Relaxed structures: Fm-3m Pt(100) on Cmc21 Rb2Se3(010)

8 cells of Pt(100) on 1 of Rb2Se3(010), with [010] along [100]; the film is strained by +0.1% and −0.8% in the plane and +0.7% along its normal. The learned potential PET-MAD placed the film on the substrate, for up to three pairs of terminations. DFT then relaxed up to 6 Å on each side of the interface, with the rest of the substrate held and the rest of the film rigid, and the same atoms of each slab alone.

The interface (48 Pt, 20 Rb and 30 Se atoms), relaxed in r2SCAN+rVV10:
98
Lattice="7.8077 0 0 0 7.8804 0 0 0 51.2" pbc="T T F"
Rb 3.898 7.725 6.725
Rb 7.802 2.422 6.809
Se 1.888 5.146 7.459
Se 5.915 5.154 7.457
Se 0.001 6.529 7.93
Se 3.9 2.616 8.796
Se 2.006 1.231 9.301
Se 5.792 1.229 9.308
Rb 3.905 6.131 10.091
Rb 7.804 3.982 10.29
Rb 0 0 11.963
Rb 3.904 2.221 12.182
Se 2.034 5.165 12.888
Se 5.774 5.165 12.888
Se 3.904 6.556 13.416
Se 0 2.616 14.233
Se 1.87 1.224 14.762
Se 5.938 1.224 14.762
Rb 0 6.161 15.468
Rb 3.904 3.94 15.687
Rb 3.904 0 17.371
Rb 0 2.221 17.591
Se 1.87 5.165 18.296
Se 5.938 5.165 18.296
Se 0 6.556 18.825
Se 3.904 2.616 19.642
Se 2.034 1.224 20.171
Se 5.774 1.224 20.171
Rb 3.904 6.161 20.877
Rb 0 3.94 21.096
Rb 0 0 22.78
Rb 3.904 2.221 23
Se 2.034 5.165 23.705
Se 5.774 5.165 23.705
Se 3.904 6.556 24.234
Se 0 2.616 25.051
Se 1.87 1.224 25.58
Se 5.938 1.224 25.58
Rb 0 6.161 26.286
Rb 3.904 3.94 26.505
Rb 3.829 7.863 28.266
Rb 7.663 2.154 28.453
Se 1.875 5.091 29.042
Se 5.939 5.267 28.988
Se 0.047 6.496 29.644
Se 5.166 1.76 30.813
Rb 7.757 3.917 31.82
Rb 3.952 4.806 31.78
Se 4.217 0.7 32.874
Se 0.152 0.209 33.183
Pt 5.903 0.133 34.562
Pt 2.114 0.175 34.63
Pt 3.96 2.349 34.585
Pt 0.104 6.035 34.615
Pt 0.093 2.219 34.655
Pt 2.021 4.157 34.72
Pt 5.941 4.161 34.734
Pt 3.974 6.051 34.778
Pt 0.058 0.204 36.627
Pt 3.994 0.23 36.598
Pt 2.025 2.14 36.646
Pt 5.937 2.14 36.629
Pt 0.078 4.122 36.614
Pt 3.987 4.081 36.658
Pt 2.024 6.124 36.659
Pt 5.942 6.123 36.655
Pt 2.031 0.189 38.605
Pt 5.936 0.192 38.61
Pt 0.076 2.167 38.615
Pt 3.985 2.157 38.602
Pt 2.028 4.137 38.588
Pt 5.945 4.138 38.597
Pt 0.081 6.11 38.592
Pt 3.984 6.109 38.6
Pt 0.083 0.198 40.551
Pt 3.986 0.198 40.551
Pt 2.034 2.168 40.551
Pt 5.938 2.168 40.551
Pt 0.083 4.138 40.551
Pt 3.986 4.138 40.551
Pt 2.034 6.108 40.551
Pt 5.938 6.108 40.551
Pt 2.035 0.197 42.523
Pt 5.939 0.197 42.523
Pt 0.083 2.167 42.523
Pt 3.987 2.167 42.523
Pt 2.035 4.137 42.523
Pt 5.939 4.137 42.523
Pt 0.083 6.107 42.523
Pt 3.987 6.107 42.523
Pt 0.083 0.197 44.445
Pt 3.986 0.197 44.445
Pt 2.034 2.167 44.445
Pt 5.938 2.167 44.445
Pt 0.083 4.137 44.445
Pt 3.986 4.137 44.445
Pt 2.034 6.107 44.445
Pt 5.938 6.107 44.445

The slab of Cmc21 Rb2Se3(010) alone (20 Rb and 30 Se atoms), relaxed in r2SCAN+rVV10:
50
Lattice="7.8077 0 0 0 7.8804 0 0 0 38.4" pbc="T T F"
Rb 3.898 7.725 6.691
Rb 7.802 2.422 6.775
Se 1.888 5.146 7.425
Se 5.915 5.154 7.423
Se 0.001 6.529 7.896
Se 3.9 2.616 8.762
Se 2.006 1.231 9.267
Se 5.792 1.229 9.274
Rb 3.905 6.131 10.057
Rb 7.804 3.982 10.256
Rb 0 0 11.928
Rb 3.904 2.221 12.148
Se 2.034 5.165 12.853
Se 5.774 5.165 12.853
Se 3.904 6.556 13.382
Se 0 2.616 14.199
Se 1.87 1.224 14.728
Se 5.938 1.224 14.728
Rb 0 6.161 15.434
Rb 3.904 3.94 15.653
Rb 3.904 0 17.337
Rb 0 2.221 17.556
Se 1.87 5.165 18.262
Se 5.938 5.165 18.262
Se 0 6.556 18.791
Se 3.904 2.616 19.608
Se 2.034 1.224 20.137
Se 5.774 1.224 20.137
Rb 3.904 6.161 20.843
Rb 0 3.94 21.062
Rb 0 0 22.746
Rb 3.904 2.221 22.965
Se 2.034 5.165 23.671
Se 5.774 5.165 23.671
Se 3.904 6.556 24.2
Se 0 2.616 25.017
Se 1.87 1.224 25.546
Se 5.938 1.224 25.546
Rb 0 6.161 26.252
Rb 3.904 3.94 26.471
Rb 3.904 0.047 28.166
Rb 0.003 2.181 28.355
Se 1.881 5.163 29.101
Se 5.93 5.163 29.101
Se 0.002 6.574 29.597
Se 3.909 2.587 30.528
Se 2.022 1.194 30.986
Se 5.793 1.189 30.985
Rb 3.904 6.329 31.612
Rb 0 3.805 31.68

The strained slab of Fm-3m Pt(100) alone (48 Pt atoms), relaxed in r2SCAN+rVV10:
48
Lattice="7.8077 0 0 0 7.8804 0 0 0 23.04" pbc="T T F"
Pt 2.034 0.204 6.685
Pt 5.938 0.204 6.685
Pt 0.082 2.174 6.685
Pt 3.986 2.174 6.685
Pt 2.034 4.145 6.685
Pt 5.938 4.145 6.685
Pt 0.082 6.115 6.685
Pt 3.986 6.114 6.685
Pt 0.082 0.204 8.591
Pt 3.986 0.204 8.591
Pt 2.034 2.175 8.591
Pt 5.938 2.174 8.591
Pt 0.082 4.144 8.591
Pt 3.986 4.144 8.592
Pt 2.034 6.115 8.591
Pt 5.938 6.114 8.591
Pt 2.034 0.204 10.543
Pt 5.938 0.204 10.542
Pt 0.082 2.174 10.543
Pt 3.986 2.174 10.543
Pt 2.034 4.145 10.543
Pt 5.938 4.144 10.543
Pt 0.082 6.115 10.543
Pt 3.986 6.115 10.543
Pt 0.082 0.204 12.503
Pt 3.986 0.204 12.503
Pt 2.034 2.174 12.503
Pt 5.938 2.174 12.503
Pt 0.082 4.144 12.503
Pt 3.986 4.144 12.503
Pt 2.034 6.115 12.503
Pt 5.938 6.115 12.503
Pt 2.034 0.203 14.474
Pt 5.938 0.203 14.474
Pt 0.083 2.173 14.474
Pt 3.986 2.173 14.474
Pt 2.034 4.143 14.474
Pt 5.938 4.143 14.474
Pt 0.083 6.113 14.474
Pt 3.986 6.113 14.474
Pt 0.082 0.203 16.397
Pt 3.986 0.203 16.397
Pt 2.034 2.173 16.397
Pt 5.938 2.173 16.397
Pt 0.082 4.143 16.397
Pt 3.986 4.143 16.397
Pt 2.034 6.114 16.397
Pt 5.938 6.114 16.397
